Relaxed structures from a DFT study of interstitial C at the Σ3 (112)[1-10] symmetric tilt grain boundary in L12 Al3Sc

They can include metastable forms and reference structures, such as a clean host or a free molecule. Learned potentials proposed many of the starting structures, and made any amorphous part.

A slab (Al180CSc60, net moment 0.6 μB), relaxed in r2SCAN with the first 40 atoms held:
241
Lattice="11.5587 7.0782 0 -11.5587 7.0782 0 0 0 37.88" pbc="T T F"
Sc -2.837 4.815 17.928
Sc 2.929 4.818 17.918
Sc -2.837 11.892 17.928
Sc 2.929 11.896 17.918
Al -5.735 4.847 17.97
Al 0.047 4.75 18.023
Al 5.824 4.847 17.97
Al 0.047 11.828 18.023
Al -9.948 7.14 18.99
Al -1.516 7.138 18.99
Al 1.611 7.14 18.99
Al 10.043 7.139 18.99
Al -7.164 7.185 18.992
Al -4.304 7.18 18.992
Al 4.395 7.185 18.992
Al 7.255 7.18 18.992
Sc 0.047 2.251 20.009
Sc 0.047 9.329 20.009
Al -7.126 4.617 20.231
Al -4.346 4.615 20.234
Al 4.433 4.617 20.231
Al 7.213 4.615 20.234
Al -1.445 4.704 20.295
Al 1.534 4.707 20.292
Al -1.445 11.782 20.295
Al 1.534 11.785 20.292
Sc -2.911 2.212 20.728
Sc 2.998 2.212 20.741
Al -5.736 9.197 20.747
Al 5.823 9.198 20.747
Sc -2.911 9.29 20.728
Sc 2.998 9.29 20.741
Al -7.139 6.947 21.748
Al 4.42 6.946 21.748
Al -10.132 7.026 21.709
Al -1.352 7.026 21.714
Al 1.427 7.026 21.709
Al 10.207 7.026 21.714
Al -4.331 6.947 21.751
Al 7.228 6.947 21.751
Al -2.556 7.119 6.476
Al 8.955 7.111 6.471
Al 0.066 0.652 6.614
Al 0.142 7.598 6.57
Al -5.453 7.099 6.691
Al 6.012 7.096 6.701
Al 1.809 2.485 7.122
Al 1.683 9.606 7.137
Al -1.694 2.519 7.168
Al -7.023 9.415 7.178
Al 4.405 9.392 7.24
Al -1.594 9.56 7.179
Al -4.228 9.437 7.281
Al 7.254 9.43 7.277
Sc -0.037 12.057 7.45
Sc 0.03 4.867 7.633
Sc 3.131 4.961 7.875
Al -5.776 4.729 7.963
Al 5.877 4.739 7.989
Sc 3.008 11.868 8.024
Sc -2.999 4.817 8.099
Sc -2.934 11.879 8.111
C 1.566 3.702 8.743
Al -10.016 7.156 8.781
Al 1.556 7.26 8.812
Al -7.201 7.237 8.874
Al -1.396 7.182 8.918
Al 10.119 7.182 8.912
Al -4.228 7.234 9.042
Al 7.327 7.222 9.029
Al 4.434 7.252 8.976
Sc 0.029 2.433 9.734
Al 2.957 2.51 9.67
Al 2.953 9.548 9.733
Sc 0.061 9.584 9.692
Al -2.862 2.458 9.772
Al -2.831 9.539 9.787
Sc -5.717 9.556 9.84
Sc 5.834 9.567 9.853
Al 1.471 4.887 10.401
Al -1.4 4.867 10.511
Al 4.408 4.871 10.546
Al -1.351 11.945 10.505
Al 1.468 11.955 10.481
Al -4.3 4.849 10.608
Al 7.287 4.84 10.614
Al -7.199 4.857 10.568
Al 0.061 0.115 11.418
Sc -8.636 7.237 11.408
Al -5.756 7.214 11.441
Al 0.048 7.209 11.351
Sc 2.931 7.202 11.422
Sc -2.84 7.202 11.477
Al 5.83 7.21 11.459
Sc 8.739 7.204 11.472
Al 1.485 9.572 12.237
Al -1.394 2.481 12.284
Al 1.484 2.484 12.266
Al -7.184 9.57 12.295
Al -4.282 9.556 12.313
Al -1.381 9.564 12.258
Al 4.373 9.559 12.301
Al 7.275 9.557 12.317
Sc 0.055 4.846 13.033
Al 2.934 4.821 13.05
Al -2.832 4.832 13.09
Sc 5.828 4.849 13.09
Sc -5.738 4.856 13.084
Al -2.823 11.906 13.09
Sc 0.051 11.924 13.065
Al 2.92 11.919 13.065
Al -10.07 7.216 13.933
Al -7.195 7.221 13.933
Al -1.387 7.214 13.938
Al 1.488 7.204 13.912
Al 4.364 7.214 13.933
Al -4.283 7.222 13.954
Al 7.285 7.217 13.95
Al 10.174 7.213 13.953
Al 0.046 2.481 14.803
Sc 2.939 2.487 14.832
Al -5.731 9.576 14.822
Sc -2.842 9.56 14.85
Al 0.045 9.557 14.797
Sc 2.931 9.556 14.833
Al 5.819 9.577 14.816
Sc -2.847 2.482 14.854
Al -7.187 4.873 15.545
Al 1.478 4.852 15.543
Al 4.375 4.873 15.549
Al 1.48 11.931 15.549
Al -4.284 4.871 15.555
Al -1.382 4.85 15.553
Al 7.279 4.868 15.558
Al -1.382 11.928 15.559
Sc -5.735 7.22 16.418
Sc 5.824 7.22 16.412
Sc 0.047 0.117 16.481
Al -8.611 7.219 16.454
Al -2.855 7.214 16.462
Sc 0.049 7.194 16.468
Al 2.949 7.216 16.454
Al 8.703 7.215 16.466
Al 1.545 9.472 17.448
Al -1.449 2.396 17.457
Al 1.544 2.396 17.451
Al -1.451 9.47 17.458
Al -7.156 9.507 17.56
Al -4.309 9.504 17.574
Al 4.402 9.506 17.558
Al 7.248 9.504 17.574
Al -2.857 4.576 22.625
Al 2.944 4.574 22.624
Al -2.857 11.655 22.625
Al 2.943 11.651 22.623
Sc -5.739 4.563 22.656
Sc 0.046 4.616 22.651
Sc 5.819 4.564 22.656
Sc 0.046 11.694 22.652
Al -1.382 2.222 23.289
Al 1.465 2.219 23.291
Al -4.29 9.28 23.35
Al -1.382 9.3 23.289
Al 1.465 9.298 23.291
Al -7.175 9.281 23.356
Al 4.384 9.28 23.355
Al 7.269 9.28 23.35
Sc -8.63 6.974 24.237
Al -5.73 6.966 24.233
Al 0.036 6.984 24.223
Sc 2.929 6.973 24.237
Al 5.829 6.965 24.234
Al 0.036 14.062 24.223
Sc -2.844 6.971 24.262
Sc 8.715 6.971 24.262
Al -7.177 4.61 25.11
Al -4.293 4.61 25.101
Al -1.399 4.611 25.089
Al 1.488 4.612 25.101
Al 4.381 4.61 25.111
Al 7.265 4.61 25.101
Al -1.399 11.689 25.089
Al 1.488 11.691 25.1
Al -2.841 2.235 25.895
Sc 0.035 2.249 25.861
Al 2.933 2.243 25.914
Sc -5.723 9.32 25.879
Al -2.841 9.313 25.895
Sc 0.035 9.328 25.861
Al 2.933 9.321 25.914
Sc 5.836 9.32 25.879
Al -10.111 6.968 26.728
Al -7.14 6.963 26.732
Al 1.448 6.968 26.728
Al 4.419 6.963 26.731
Al -4.289 6.959 26.797
Al -1.398 6.962 26.791
Al 7.269 6.959 26.797
Al 10.16 6.962 26.791
Sc -2.843 4.563 27.541
Sc -2.843 11.641 27.541
Al -5.717 4.586 27.65
Al 0.029 4.587 27.639
Sc 2.933 4.627 27.609
Al 5.842 4.586 27.65
Al 0.028 11.666 27.639
Sc 2.933 11.705 27.608
Al 1.449 2.273 28.44
Al -7.139 9.352 28.442
Al 1.449 9.352 28.44
Al 4.42 9.352 28.442
Al -1.379 2.226 28.45
Al -4.306 9.302 28.456
Al -1.379 9.305 28.45
Al 7.253 9.302 28.455
Al -8.625 7.112 28.992
Al 2.934 7.114 28.99
Al -2.844 6.848 29.33
Al 8.715 6.848 29.33
Sc -5.774 6.953 29.366
Sc 0.089 6.952 29.363
Sc 5.785 6.954 29.366
Sc 0.089 14.031 29.363
Al -7.058 4.491 30.185
Al -4.261 4.541 30.177
Al -1.426 4.542 30.18
Al 1.365 4.492 30.178
Al 4.502 4.49 30.185
Al 7.298 4.541 30.177
Al -1.426 11.62 30.18
Al 1.366 11.571 30.178
Sc -2.841 2.107 30.911
Sc 2.938 2.116 30.923
Al 0.013 2.339 30.922
Sc -2.84 9.185 30.911
Sc 2.938 9.194 30.923
Al -5.701 9.416 30.929
Al 0.013 9.418 30.922
Al 5.858 9.417 30.928
Al -8.632 6.219 31.405
Al 2.927 6.218 31.402

A slab (Al180CSc60, net moment 0.4 μB), relaxed in r2SCAN with the first 40 atoms held:
241
Lattice="11.5587 7.0782 0 -11.5587 7.0782 0 0 0 37.88" pbc="T T F"
Sc -2.837 4.815 17.928
Sc 2.929 4.818 17.918
Sc -2.837 11.892 17.928
Sc 2.929 11.896 17.918
Al -5.735 4.847 17.97
Al 0.047 4.75 18.023
Al 5.824 4.847 17.97
Al 0.047 11.828 18.023
Al -9.948 7.14 18.99
Al -1.516 7.138 18.99
Al 1.611 7.14 18.99
Al 10.043 7.139 18.99
Al -7.164 7.185 18.992
Al -4.304 7.18 18.992
Al 4.395 7.185 18.992
Al 7.255 7.18 18.992
Sc 0.047 2.251 20.009
Sc 0.047 9.329 20.009
Al -7.126 4.617 20.231
Al -4.346 4.615 20.234
Al 4.433 4.617 20.231
Al 7.213 4.615 20.234
Al -1.445 4.704 20.295
Al 1.534 4.707 20.292
Al -1.445 11.782 20.295
Al 1.534 11.785 20.292
Sc -2.911 2.212 20.728
Sc 2.998 2.212 20.741
Al -5.736 9.197 20.747
Al 5.823 9.198 20.747
Sc -2.911 9.29 20.728
Sc 2.998 9.29 20.741
Al -7.139 6.947 21.748
Al 4.42 6.946 21.748
Al -10.132 7.026 21.709
Al -1.352 7.026 21.714
Al 1.427 7.026 21.709
Al 10.207 7.026 21.714
Al -4.331 6.947 21.751
Al 7.228 6.947 21.751
Al -2.509 7.134 6.418
Al 8.987 7.077 6.518
Al 0.084 0.65 6.615
Al 0.151 7.631 6.568
Al -5.44 7.084 6.69
Al 5.959 7.111 6.697
Al -1.708 2.512 7.108
Al 1.659 9.63 7.134
Al 1.727 2.572 7.151
Al -7.125 9.397 7.214
Al 4.356 9.405 7.236
Al 7.19 9.426 7.182
Al -1.613 9.572 7.169
Al -4.261 9.43 7.271
Sc -0.061 12.064 7.437
Sc -0.117 4.901 7.589
Al -5.874 4.747 7.952
Al 5.815 4.738 7.95
Sc 3.029 4.845 8.004
Sc -3.137 4.874 8.009
Sc 2.953 11.885 8.038
Sc -2.967 11.854 8.127
C -1.48 3.647 8.786
Al -10.011 7.195 8.79
Al 1.511 7.193 8.835
Al 10.165 7.139 8.938
Al -7.176 7.204 8.916
Al -1.431 7.249 8.89
Al 4.372 7.228 8.949
Al 7.346 7.239 8.984
Al -4.272 7.262 9.06
Sc 0.103 2.445 9.75
Al -2.852 2.49 9.739
Al 2.978 2.462 9.704
Al 2.939 9.537 9.722
Sc 0.054 9.591 9.693
Al -2.844 9.537 9.789
Sc -5.724 9.569 9.838
Sc 5.836 9.567 9.822
Al -1.362 4.871 10.434
Al 1.498 4.878 10.48
Al -1.364 11.939 10.514
Al 1.446 11.957 10.487
Al -7.217 4.847 10.573
Al -4.34 4.861 10.601
Al 4.379 4.859 10.56
Al 7.269 4.854 10.609
Al 0.058 0.117 11.423
Sc -8.638 7.217 11.428
Al 0.07 7.214 11.354
Sc 2.936 7.213 11.436
Al 5.834 7.221 11.441
Al -5.749 7.209 11.451
Sc -2.833 7.182 11.459
Sc 8.73 7.216 11.46
Al 1.486 9.574 12.242
Al -1.376 2.475 12.289
Al 1.503 2.488 12.272
Al -7.177 9.556 12.299
Al -4.283 9.553 12.312
Al -1.38 9.556 12.259
Al 4.377 9.557 12.296
Al 7.273 9.57 12.309
Sc 0.048 4.844 13.033
Sc -5.746 4.848 13.091
Al -2.839 4.813 13.071
Al 2.927 4.843 13.071
Sc 5.825 4.854 13.082
Al -2.828 11.907 13.087
Sc 0.048 11.923 13.069
Al 2.916 11.917 13.069
Al -10.07 7.216 13.941
Al -7.193 7.22 13.938
Al -4.278 7.213 13.944
Al -1.387 7.201 13.926
Al 1.488 7.215 13.928
Al 4.368 7.222 13.94
Al 7.28 7.221 13.946
Al 10.169 7.213 13.949
Sc -2.845 2.48 14.846
Al 0.049 2.48 14.807
Sc 2.943 2.488 14.842
Al -5.73 9.575 14.814
Sc -2.839 9.552 14.845
Al 0.049 9.554 14.799
Sc 2.936 9.565 14.84
Al 5.82 9.575 14.819
Al 1.476 4.853 15.546
Al 4.377 4.874 15.547
Al -1.384 4.848 15.55
Al -7.186 4.872 15.55
Al -4.282 4.869 15.555
Al 7.278 4.868 15.553
Al -1.385 11.926 15.558
Al 1.475 11.93 15.554
Sc -5.734 7.221 16.413
Sc 5.824 7.221 16.416
Sc 0.047 0.116 16.481
Al -8.61 7.22 16.459
Al -2.857 7.212 16.462
Sc 0.044 7.193 16.47
Al 2.947 7.218 16.454
Al 8.701 7.216 16.466
Al -1.448 2.396 17.456
Al 1.543 2.397 17.453
Al -1.449 9.472 17.454
Al 1.543 9.473 17.452
Al -7.154 9.507 17.563
Al -4.309 9.504 17.572
Al 4.403 9.507 17.559
Al 7.25 9.504 17.575
Al -2.857 4.576 22.625
Al 2.944 4.574 22.623
Al -2.857 11.655 22.625
Al 2.944 11.652 22.624
Sc -5.739 4.564 22.657
Sc 0.046 4.616 22.651
Sc 5.819 4.564 22.656
Sc 0.046 11.694 22.651
Al -1.382 2.222 23.289
Al 1.465 2.22 23.291
Al -4.29 9.28 23.35
Al -1.382 9.3 23.288
Al 1.465 9.298 23.291
Al 7.268 9.28 23.35
Al -7.175 9.281 23.356
Al 4.384 9.281 23.355
Sc -8.63 6.974 24.237
Al -5.73 6.966 24.234
Al 0.036 6.984 24.223
Sc 2.929 6.974 24.237
Al 5.828 6.966 24.233
Al 0.036 14.063 24.223
Sc -2.844 6.971 24.262
Sc 8.715 6.971 24.262
Al -7.177 4.61 25.11
Al -4.293 4.61 25.101
Al -1.399 4.611 25.089
Al 1.488 4.612 25.101
Al 4.381 4.61 25.111
Al 7.265 4.611 25.101
Al -1.399 11.69 25.089
Al 1.488 11.691 25.1
Al -2.841 2.235 25.895
Sc 0.035 2.249 25.861
Al 2.933 2.243 25.914
Sc -5.723 9.32 25.879
Al -2.841 9.313 25.895
Sc 0.035 9.328 25.861
Al 2.933 9.322 25.914
Sc 5.836 9.32 25.879
Al -10.111 6.968 26.729
Al -7.14 6.963 26.731
Al 1.448 6.968 26.728
Al 4.419 6.963 26.731
Al -4.29 6.959 26.797
Al -1.398 6.962 26.791
Al 7.269 6.959 26.797
Al 10.16 6.962 26.791
Sc -2.843 4.563 27.541
Sc -2.843 11.641 27.541
Al -5.717 4.586 27.65
Al 0.029 4.588 27.639
Sc 2.933 4.628 27.608
Al 5.842 4.586 27.65
Al 0.029 11.666 27.639
Sc 2.933 11.706 27.608
Al 1.449 2.273 28.44
Al -1.379 9.305 28.45
Al -7.139 9.352 28.442
Al 1.449 9.352 28.44
Al 4.42 9.353 28.442
Al -1.379 2.227 28.45
Al -4.306 9.303 28.455
Al 7.253 9.303 28.455
Al -8.625 7.113 28.991
Al 2.934 7.114 28.991
Al -2.844 6.848 29.33
Al 8.715 6.848 29.329
Sc -5.774 6.954 29.366
Sc 0.089 6.953 29.363
Sc 5.785 6.954 29.366
Sc 0.089 14.031 29.363
Al -7.057 4.491 30.185
Al -4.261 4.541 30.177
Al -1.426 4.542 30.18
Al 1.365 4.492 30.178
Al 4.502 4.49 30.185
Al 7.298 4.541 30.177
Al -1.426 11.621 30.18
Al 1.366 11.571 30.178
Sc -2.84 2.107 30.911
Sc 2.938 2.116 30.923
Al 0.013 2.339 30.922
Sc -2.84 9.186 30.911
Sc 2.938 9.194 30.923
Al -5.701 9.417 30.928
Al 0.013 9.418 30.922
Al 5.858 9.417 30.928
Al -8.632 6.219 31.404
Al 2.927 6.219 31.402

A slab (Al180CSc60, net moment 0.2 μB), relaxed in r2SCAN with the first 40 atoms held:
241
Lattice="11.5587 7.0782 0 -11.5587 7.0782 0 0 0 37.88" pbc="T T F"
Sc -2.837 4.815 17.928
Sc 2.929 4.818 17.918
Sc -2.837 11.892 17.928
Sc 2.929 11.896 17.918
Al -5.735 4.847 17.97
Al 0.047 4.75 18.023
Al 5.824 4.847 17.97
Al 0.047 11.828 18.023
Al -9.948 7.14 18.99
Al -1.516 7.138 18.99
Al 1.611 7.14 18.99
Al 10.043 7.139 18.99
Al -7.164 7.185 18.992
Al -4.304 7.18 18.992
Al 4.395 7.185 18.992
Al 7.255 7.18 18.992
Sc 0.047 2.251 20.009
Sc 0.047 9.329 20.009
Al -7.126 4.617 20.231
Al -4.346 4.615 20.234
Al 4.433 4.617 20.231
Al 7.213 4.615 20.234
Al -1.445 4.704 20.295
Al 1.534 4.707 20.292
Al -1.445 11.782 20.295
Al 1.534 11.785 20.292
Sc -2.911 2.212 20.728
Sc 2.998 2.212 20.741
Al -5.736 9.197 20.747
Al 5.823 9.198 20.747
Sc -2.911 9.29 20.728
Sc 2.998 9.29 20.741
Al -7.139 6.947 21.748
Al 4.42 6.946 21.748
Al -10.132 7.026 21.709
Al -1.352 7.026 21.714
Al 1.427 7.026 21.709
Al 10.207 7.026 21.714
Al -4.331 6.947 21.751
Al 7.228 6.947 21.751
Al -2.521 7.118 6.464
Al 8.921 7.051 6.507
Al 0.153 7.63 6.551
Al -0.003 0.742 6.66
Al -5.369 7.072 6.677
Al 5.966 7.102 6.697
C 0.056 2.724 6.902
Al -1.855 2.518 7.135
Al 1.632 9.664 7.122
Al 1.937 2.504 7.217
Al -7.001 9.398 7.186
Al 4.349 9.405 7.236
Al 7.149 9.475 7.226
Al -1.565 9.583 7.188
Al -4.202 9.425 7.271
Sc -0.059 4.8 7.378
Sc -0.069 12.154 7.439
Al 5.858 4.729 7.995
Al -5.815 4.767 8.003
Sc 3.117 4.891 8.02
Sc 2.987 11.884 8.032
Sc -3.063 4.868 8.114
Sc -2.949 11.852 8.146
Al -9.984 7.172 8.806
Al 1.532 7.196 8.797
Al -7.162 7.209 8.906
Al -1.392 7.183 8.901
Al 4.405 7.229 8.957
Al 7.315 7.213 9.016
Al 10.079 7.168 8.956
Al -4.243 7.239 9.068
Sc 0.053 2.457 9.568
Al 2.967 2.482 9.739
Al 2.938 9.537 9.711
Sc 0.058 9.574 9.7
Al -2.854 2.465 9.764
Sc -5.726 9.548 9.837
Al -2.829 9.523 9.796
Sc 5.834 9.556 9.835
Al 1.463 4.851 10.43
Al -1.354 4.841 10.462
Al -1.355 11.942 10.515
Al 1.455 11.955 10.473
Al -7.202 4.841 10.576
Al -4.305 4.841 10.625
Al 4.388 4.847 10.581
Al 7.273 4.83 10.627
Al 0.056 0.142 11.391
Sc -8.625 7.206 11.435
Al 0.062 7.2 11.371
Sc 2.927 7.198 11.417
Al -5.742 7.198 11.453
Sc -2.821 7.18 11.473
Al 5.82 7.203 11.461
Sc 8.716 7.196 11.484
Al -1.379 2.487 12.233
Al 1.478 2.494 12.213
Al 1.485 9.566 12.239
Al -4.281 9.543 12.313
Al -7.182 9.551 12.298
Al -1.374 9.553 12.264
Al 4.374 9.551 12.298
Al 7.274 9.552 12.309
Sc 0.051 4.849 13.046
Sc -5.738 4.843 13.093
Al -2.827 4.819 13.084
Al 2.92 4.83 13.057
Sc 5.825 4.842 13.097
Al -2.825 11.902 13.094
Sc 0.052 11.927 13.059
Al 2.921 11.914 13.07
Al -10.075 7.22 13.926
Al -7.193 7.215 13.938
Al -1.382 7.209 13.941
Al 1.49 7.21 13.925
Al 4.363 7.213 13.937
Al 10.175 7.218 13.942
Al -4.278 7.212 13.951
Al 7.279 7.216 13.953
Sc -2.843 2.478 14.844
Al 0.046 2.481 14.79
Sc 2.936 2.483 14.831
Al -5.734 9.572 14.825
Sc -2.841 9.555 14.85
Al 0.049 9.555 14.801
Sc 2.934 9.561 14.836
Al 5.823 9.571 14.819
Al 1.478 4.849 15.544
Al -7.185 4.87 15.549
Al 4.372 4.869 15.548
Al 1.477 11.93 15.55
Al -1.382 4.846 15.553
Al -4.281 4.865 15.556
Al 7.277 4.865 15.559
Al -1.382 11.926 15.558
Sc -5.735 7.218 16.416
Sc 5.824 7.219 16.416
Sc 0.047 0.12 16.471
Al -8.611 7.22 16.456
Al -2.856 7.213 16.465
Sc 0.047 7.192 16.474
Al 2.948 7.218 16.455
Al 8.702 7.216 16.467
Al 1.543 2.397 17.45
Al -1.448 2.396 17.454
Al -1.448 9.472 17.456
Al 1.543 9.474 17.45
Al -7.156 9.506 17.562
Al -4.309 9.504 17.574
Al 4.403 9.506 17.563
Al 7.249 9.504 17.573
Al -2.857 4.576 22.625
Al 2.944 4.574 22.623
Al -2.857 11.654 22.625
Al 2.943 11.652 22.624
Sc -5.739 4.563 22.656
Sc 0.046 4.615 22.651
Sc 5.82 4.563 22.656
Sc 0.046 11.694 22.652
Al -1.382 2.222 23.289
Al 1.465 2.219 23.291
Al -1.382 9.3 23.289
Al 1.465 9.298 23.291
Al -7.175 9.281 23.356
Al -4.29 9.28 23.35
Al 4.384 9.28 23.356
Al 7.268 9.28 23.35
Sc -8.63 6.973 24.237
Al -5.73 6.965 24.233
Al 0.036 6.984 24.223
Sc 2.929 6.974 24.237
Al 5.829 6.965 24.233
Al 0.036 14.062 24.223
Sc -2.843 6.971 24.262
Sc 8.715 6.971 24.262
Al -7.177 4.61 25.111
Al -4.294 4.61 25.101
Al -1.399 4.611 25.089
Al 1.488 4.612 25.1
Al 4.382 4.61 25.11
Al 7.265 4.61 25.101
Al -1.399 11.689 25.09
Al 1.488 11.69 25.101
Al -2.841 2.234 25.895
Sc 0.035 2.249 25.861
Al 2.933 2.243 25.914
Sc -5.723 9.32 25.879
Al -2.841 9.313 25.895
Sc 0.035 9.327 25.861
Al 2.933 9.322 25.914
Sc 5.836 9.319 25.88
Al -10.111 6.968 26.728
Al -7.139 6.963 26.731
Al 1.448 6.968 26.729
Al 4.418 6.963 26.732
Al -4.289 6.959 26.797
Al -1.398 6.962 26.791
Al 7.269 6.959 26.797
Al 10.16 6.962 26.791
Sc -2.843 4.563 27.541
Sc -2.844 11.641 27.541
Al -5.716 4.586 27.65
Al 0.029 4.587 27.64
Sc 2.933 4.627 27.606
Al 5.842 4.586 27.65
Al 0.028 11.665 27.64
Sc 2.933 11.706 27.61
Al -1.379 2.226 28.45
Al 1.448 2.274 28.44
Al -7.138 9.353 28.442
Al 1.449 9.351 28.44
Al 4.42 9.351 28.442
Al -4.306 9.302 28.455
Al -1.379 9.305 28.45
Al 7.253 9.303 28.456
Al -8.625 7.116 28.989
Al 2.934 7.11 28.994
Al -2.844 6.848 29.329
Al 8.715 6.848 29.33
Sc -5.774 6.954 29.366
Sc 0.089 6.952 29.363
Sc 5.785 6.954 29.367
Sc 0.09 14.031 29.363
Al -7.054 4.489 30.185
Al -4.26 4.541 30.177
Al -1.425 4.542 30.179
Al 1.369 4.494 30.178
Al 4.498 4.492 30.186
Al 7.297 4.541 30.177
Al -1.426 11.62 30.18
Al 1.363 11.569 30.178
Sc -2.839 2.107 30.911
Sc 2.938 2.114 30.923
Al 0.014 2.34 30.922
Sc -2.841 9.185 30.911
Sc 2.938 9.195 30.923
Al -5.702 9.418 30.927
Al 0.012 9.416 30.923
Al 5.859 9.416 30.93
Al -8.631 6.216 31.399
Al 2.927 6.222 31.409
